Relaxed structures: C2/m Ni3Sn4(001) on Pmc21 ScAlN2(110) [wurtzite (10-10)]

4 cells of Ni3Sn4(001) on 3 of ScAlN2(110), with [010] along [1-11]; the film is strained by +4.1% and −1.7% in the plane and −1.0% along its normal. The learned potential PET-MAD placed the film on the substrate, for up to three pairs of terminations. DFT then relaxed up to 6 Å on each side of the interface, with the rest of the substrate held and the rest of the film rigid, and the same atoms of each slab alone.

The interface (42 Al, 84 N, 36 Ni, 42 Sc and 48 Sn atoms), relaxed in r2SCAN+rVV10:
252
Lattice="4.9339 6.7844 0 -9.8678 6.7844 0 0 0 48" pbc="T T F"
Sc -2.418 4.677 7.266
Sc 2.516 4.677 7.266
Sc -2.418 11.462 7.266
N -0.53 1.122 7.383
N -5.371 4.73 7.425
N -0.437 4.73 7.425
N -5.464 7.907 7.383
N -0.53 7.907 7.383
N -5.371 11.514 7.425
Al -7.2 8.007 7.747
Al -2.266 8.007 7.747
Al 2.668 8.007 7.747
N -7.933 6.409 8.199
Al -4.899 6.357 8.232
N -2.999 6.409 8.199
Al 0.035 6.357 8.232
N 1.935 6.409 8.199
Al -4.899 13.141 8.232
Sc -0.011 2.88 8.256
Sc -4.944 9.665 8.256
Sc -0.011 9.665 8.256
N -2.77 2.896 8.36
N -7.704 9.681 8.36
N -2.77 9.681 8.36
Sc -7.413 6.293 10.226
Sc -2.479 6.293 10.226
Sc 2.455 6.294 10.226
N -5.261 6.376 10.194
N -0.327 6.376 10.194
N 4.607 6.376 10.194
N -0.497 2.753 10.284
Al -2.368 2.873 10.278
N -5.431 9.538 10.284
N -0.497 9.538 10.284
Al -7.302 9.657 10.278
Al -2.368 9.657 10.278
N -7.898 8.082 11.088
N -2.964 8.082 11.088
N 1.97 8.082 11.088
Al 0.078 1.21 11.158
Sc -4.944 4.517 11.201
N -2.776 4.477 11.245
Sc -0.01 4.517 11.201
N 2.157 4.477 11.245
Al -4.856 7.995 11.158
Al 0.078 7.995 11.158
Sc -4.944 11.301 11.201
N -2.776 11.261 11.245
N -0.308 1.225 13.062
Al -2.375 4.495 13.131
Al 2.559 4.495 13.131
Sc -7.404 7.968 13.086
N -5.242 8.01 13.062
Sc -2.47 7.968 13.086
N -0.308 8.01 13.062
Sc 2.464 7.968 13.086
Al -2.375 11.279 13.131
N -5.431 4.391 13.189
N -0.497 4.391 13.189
N -5.431 11.176 13.189
N -2.964 2.951 13.998
N 1.97 2.951 13.998
N -2.964 9.735 13.998
Al 0.092 2.847 14.057
N -7.709 6.117 14.125
N -2.775 6.117 14.125
N 2.159 6.117 14.125
Sc -4.937 6.158 14.102
Sc -0.003 6.158 14.102
Al -4.842 9.631 14.057
Al 0.092 9.631 14.057
Sc -4.937 12.943 14.102
Sc -2.47 2.81 15.982
N -0.308 2.852 15.959
Al -7.309 6.121 16.028
Al -2.375 6.121 16.028
Al 2.559 6.121 16.028
Sc -7.404 9.594 15.982
N -5.242 9.636 15.959
Sc -2.47 9.594 15.982
N -0.308 9.636 15.959
N -5.431 6.018 16.086
N -0.497 6.018 16.086
N -5.431 12.802 16.086
N -2.964 4.577 16.895
N 1.97 4.577 16.895
N -2.964 11.361 16.895
Sc -0.003 1 16.998
Al -4.842 4.473 16.953
Al 0.092 4.473 16.953
N -7.709 7.743 17.022
N -2.775 7.743 17.022
N 2.159 7.743 17.022
Sc -4.937 7.785 16.998
Sc -0.003 7.785 16.998
Al -4.842 11.258 16.953
Sc -2.47 4.436 18.879
Sc 2.464 4.436 18.879
N -5.242 4.478 18.855
N -0.308 4.478 18.855
Al -7.309 7.748 18.924
Al -2.375 7.748 18.924
Al 2.559 7.748 18.924
Sc -2.47 11.221 18.879
N -5.242 11.262 18.855
N -0.497 0.86 18.982
N -5.431 7.644 18.982
N -0.497 7.644 18.982
Al -4.842 6.1 19.849
Al 0.092 6.1 19.849
N -7.898 6.203 19.791
N -2.964 6.203 19.791
N 1.97 6.203 19.791
Al -4.842 12.884 19.849
N -2.775 2.585 19.918
Sc -0.003 2.627 19.895
N -7.709 9.37 19.918
Sc -4.937 9.411 19.895
N -2.775 9.37 19.918
Sc -0.003 9.411 19.895
N -0.329 6.093 21.733
N -5.252 12.893 21.735
Al -2.383 2.557 21.827
Sc -7.391 6.097 21.776
N -5.231 6.126 21.754
Sc -2.484 6.07 21.794
Sc 2.444 6.069 21.786
Al -7.32 9.396 21.819
Al -2.366 9.381 21.802
N -0.493 2.487 21.882
N -5.435 9.31 21.875
N -0.487 9.285 21.869
Al 0.105 0.929 22.727
Al 0.059 7.707 22.718
Al -4.816 7.762 22.712
N 1.947 7.811 22.73
N -7.879 7.852 22.703
N -2.952 7.854 22.682
N -2.79 4.176 22.789
N 2.127 4.217 22.819
Sc -4.907 4.271 22.752
Sc -0.046 4.27 22.798
N -2.778 11.012 22.753
Sc -4.944 11.08 22.777
N -0.324 0.888 24.6
N -0.459 7.684 24.56
N -5.119 7.828 24.639
Al -2.316 11.079 24.595
N -5.389 4.125 24.748
Al -2.475 4.123 24.721
Al 2.512 4.273 24.729
Sc -7.275 7.812 24.681
Sc -2.63 7.776 24.731
N -0.594 4.115 24.776
Sc 2.433 7.621 24.752
N -5.455 11.043 24.774
Al 0.082 2.537 25.443
Al 0.056 9.265 25.413
N -2.841 5.822 25.478
N -7.57 5.943 25.487
N -3.067 2.573 25.629
N 1.919 2.741 25.626
N 1.869 5.793 25.624
Al -4.776 9.501 25.58
N -2.901 9.678 25.649
Sc -5 5.898 25.74
Sc -0.334 5.943 25.719
Sc -4.721 12.739 25.697
Ni -2.689 6.205 27.332
Ni -7.319 6.411 27.498
Ni 1.419 8.624 27.562
Sn -7.431 9.35 27.749
Sn -2.43 10.588 27.663
Sn 1.822 5.893 27.798
Sn -0.966 2.423 27.939
Sn -4.811 7.64 28.04
Ni -4.984 10.105 27.958
Sn -0.999 7.853 28.244
Sn -3.698 4.186 28.418
Sn -4.863 12.642 28.535
Ni 0.813 3.887 29.242
Ni -5.625 5.542 29.258
Ni 3.158 7.308 29.425
Ni -3.066 8.891 29.44
Sn -1.282 5.251 29.921
Sn -7.503 6.967 30.13
Sn 1.172 8.548 30.264
Sn -5.023 10.241 30.402
Sn -0.182 2.026 30.861
Sn 2.264 5.311 30.909
Sn -3.908 6.951 30.919
Sn -1.446 10.397 30.859
Ni -3.814 4.356 31.007
Ni -1.288 7.721 30.953
Ni -7.511 9.451 31.034
Ni -5.01 12.901 31.063
Ni -2.247 5.831 32.62
Ni -8.414 7.527 32.62
Ni 0.22 9.223 32.62
Ni -5.947 10.919 32.62
Sn -2.106 3.178 32.744
Sn 0.362 6.57 32.744
Sn -5.806 8.266 32.744
Sn -3.339 11.658 32.744
Sn 1.436 3.331 33.351
Sn -4.731 5.027 33.351
Sn 3.903 6.723 33.351
Sn -2.264 8.419 33.351
Ni -0.484 4.643 34.292
Ni -6.651 6.339 34.292
Ni 1.983 8.035 34.292
Ni -4.184 9.731 34.292
Sn -2.403 5.961 35.234
Sn -8.57 7.657 35.234
Sn 0.064 9.353 35.234
Sn -6.103 11.049 35.234
Sn -1.323 2.717 35.837
Sn 1.144 6.11 35.837
Sn -5.024 7.806 35.837
Sn -2.557 11.198 35.837
Ni 1.282 3.458 35.965
Ni -4.886 5.154 35.965
Ni 3.749 6.85 35.965
Ni -2.419 8.546 35.965
Ni 0.36 1.536 37.579
Ni 2.827 4.929 37.579
Ni -3.34 6.625 37.579
Ni -0.873 10.017 37.579
Sn -3.228 3.984 37.751
Sn -0.761 7.376 37.751
Sn -6.929 9.072 37.751
Sn -4.462 12.464 37.751
Sn 0.324 4.122 38.248
Sn -5.844 5.818 38.248
Sn 2.791 7.514 38.248
Sn -3.377 9.21 38.248
Ni -1.644 5.451 39.273
Ni -7.811 7.147 39.273
Ni 0.823 8.843 39.273
Ni -5.345 10.539 39.273
Sn 0.133 1.641 40.322
Sn 2.6 5.034 40.322
Sn -3.568 6.73 40.322
Sn -1.101 10.122 40.322
Ni 0.099 4.236 40.682
Ni -6.068 5.932 40.682
Ni 2.566 7.628 40.682
Ni -3.601 9.325 40.682
Sn -2.408 3.446 40.758
Sn 0.059 6.838 40.758
Sn -6.109 8.534 40.758
Sn -3.642 11.927 40.758

The strained slab of C2/m Ni3Sn4(001) alone (36 Ni and 48 Sn atoms), relaxed in r2SCAN+rVV10:
84
Lattice="4.9339 6.7844 0 -9.8678 6.7844 0 0 0 26.88" pbc="T T F"
Sn -4.83 7.646 6.853
Sn -0.949 2.371 7.133
Ni -7.261 6.771 7.138
Ni -4.775 10.207 7.139
Sn -2.243 10.948 7.073
Sn 1.574 5.805 7.154
Ni 1.49 8.36 7.199
Sn -3.749 4.067 7.423
Sn -1.004 7.836 7.433
Sn -7.273 9.37 7.524
Sn -4.82 12.786 7.521
Ni -3.004 6.389 7.998
Ni -5.482 5.601 8.532
Ni -3.058 8.933 8.533
Ni 0.687 3.84 8.582
Ni 3.172 7.224 8.703
Sn -1.269 5.176 9.365
Sn -7.445 6.871 9.574
Sn 1.2 8.561 9.626
Sn -4.974 10.275 9.571
Sn -1.417 10.4 10.05
Sn -0.191 1.942 10.123
Sn 2.254 5.295 10.129
Ni -3.768 4.403 10.19
Sn -3.945 7.057 10.191
Ni -1.333 7.74 10.194
Ni -7.485 9.453 10.245
Ni -4.993 12.842 10.236
Ni -2.25 5.844 11.865
Ni -8.418 7.54 11.865
Ni 0.217 9.236 11.865
Ni -5.951 10.932 11.865
Sn -2.109 3.191 11.989
Sn 0.358 6.583 11.989
Sn -5.81 8.279 11.989
Sn -3.343 11.671 11.989
Sn 1.432 3.344 12.595
Sn -4.735 5.04 12.595
Sn 3.899 6.736 12.595
Sn -2.268 8.432 12.595
Ni -0.488 4.656 13.537
Ni -6.655 6.352 13.537
Ni 1.979 8.048 13.537
Ni -4.188 9.744 13.537
Sn -2.406 5.974 14.479
Sn -8.574 7.67 14.479
Sn 0.061 9.366 14.479
Sn -6.107 11.062 14.479
Sn -1.327 2.73 15.081
Sn 1.14 6.123 15.081
Sn -5.027 7.819 15.081
Sn -2.56 11.211 15.081
Ni 1.278 3.471 15.21
Ni -4.89 5.167 15.21
Ni 3.745 6.863 15.21
Ni -2.423 8.559 15.21
Ni 0.356 1.549 16.823
Ni 2.823 4.942 16.823
Ni -3.344 6.638 16.823
Ni -0.877 10.03 16.823
Sn -3.232 3.997 16.996
Sn -0.765 7.389 16.996
Sn -6.932 9.085 16.996
Sn -4.465 12.477 16.996
Sn 0.32 4.135 17.493
Sn -5.847 5.831 17.493
Sn 2.787 7.527 17.493
Sn -3.38 9.223 17.493
Ni -1.648 5.464 18.518
Ni -7.815 7.16 18.518
Ni 0.819 8.856 18.518
Ni -5.348 10.552 18.518
Sn 0.129 1.655 19.567
Sn 2.596 5.047 19.567
Sn -3.571 6.743 19.567
Sn -1.104 10.135 19.567
Ni 0.096 4.249 19.927
Ni -6.072 5.945 19.927
Ni 2.562 7.641 19.927
Ni -3.605 9.338 19.927
Sn -2.412 3.459 20.003
Sn 0.055 6.851 20.003
Sn -6.112 8.547 20.003
Sn -3.646 11.94 20.003
